Relaxed structures: R-3m Cs2O(0001) on R-3m Ba2NF(0001)

2 cells of Cs2O(0001) on 2 of Ba2NF(0001), with [1-210] along [11-20]; the film is strained by −4.3% and −4.3% in the plane and +5.1% along its normal. The learned potential PET-MAD placed the film on the substrate, for up to three pairs of terminations. DFT then relaxed up to 6 Å on each side of the interface, with the rest of the substrate held and the rest of the film rigid, and the same atoms of each slab alone.

The interface (16 Ba, 12 Cs, 8 F, 8 N and 6 O atoms), relaxed in r2SCAN+rVV10:
50
Lattice="-1.9884 3.444 0 -5.9652 -3.444 0 0 0 60.48" pbc="T T F"
F -2.008 -1.155 7.871
Ba -2.05 1.11 9.133
Ba -5.927 1.164 9.225
N -3.991 -0.003 10.616
N -0.01 0.006 10.849
Ba -5.99 -1.158 12.232
Ba -1.96 -1.127 12.191
F -3.977 -2.296 14.093
F -1.988 1.148 14.093
Ba -3.977 0 15.876
Ba 0 0 15.876
N -5.965 -1.148 17.378
N -1.988 -1.148 17.378
Ba -3.977 -2.296 18.88
Ba -1.988 1.148 18.88
F -3.977 0 20.662
F 0 0 20.662
Ba -5.965 -1.148 22.445
Ba -1.988 -1.148 22.445
N -3.977 -2.296 23.947
N -1.988 1.148 23.947
Ba -3.977 0 25.449
Ba 0 0 25.449
F -5.965 -1.148 27.232
F -1.988 -1.148 27.232
Ba -5.962 1.147 29.021
Ba -2.026 1.124 29.046
N -3.964 0.005 30.413
N -1.996 3.438 30.657
Ba -6.019 -1.182 32.03
Ba -3.95 2.307 32.098
F -1.985 1.141 33.428
Cs -5.931 -1.273 36.077
Cs -3.903 2.195 36.063
O -5.933 1.015 37.676
O -1.902 1.057 37.682
Cs -3.924 -0.12 39.222
Cs -1.927 3.335 39.266
Cs -5.9 1.008 42.806
Cs -1.923 1.008 42.806
O -3.906 -0.136 44.392
O -1.917 3.308 44.392
Cs -5.898 -1.285 45.978
Cs -3.91 2.159 45.978
Cs -7.875 -0.131 49.548
Cs -3.898 -0.131 49.548
O -5.891 -1.282 51.101
O -3.902 2.162 51.101
Cs -5.893 1.011 52.703
Cs -1.916 1.011 52.703

The strained slab of R-3m Cs2O(0001) alone (12 Cs and 6 O atoms), relaxed in r2SCAN+rVV10:
18
Lattice="-1.9884 3.444 0 -5.9652 -3.444 0 0 0 30.24" pbc="T T F"
Cs -5.893 -1.33 6.819
Cs -3.901 2.121 6.825
O -5.893 0.969 8.397
O -1.917 0.971 8.41
Cs -3.909 -0.18 9.981
Cs -1.913 3.268 9.986
Cs -5.888 0.993 13.504
Cs -1.912 0.993 13.504
O -3.894 -0.151 15.09
O -1.906 3.293 15.09
Cs -5.887 -1.3 16.675
Cs -3.898 2.144 16.675
Cs -7.863 -0.146 20.246
Cs -3.886 -0.146 20.246
O -5.879 -1.296 21.799
O -3.891 2.148 21.799
Cs -5.881 0.997 23.4
Cs -1.905 0.997 23.4
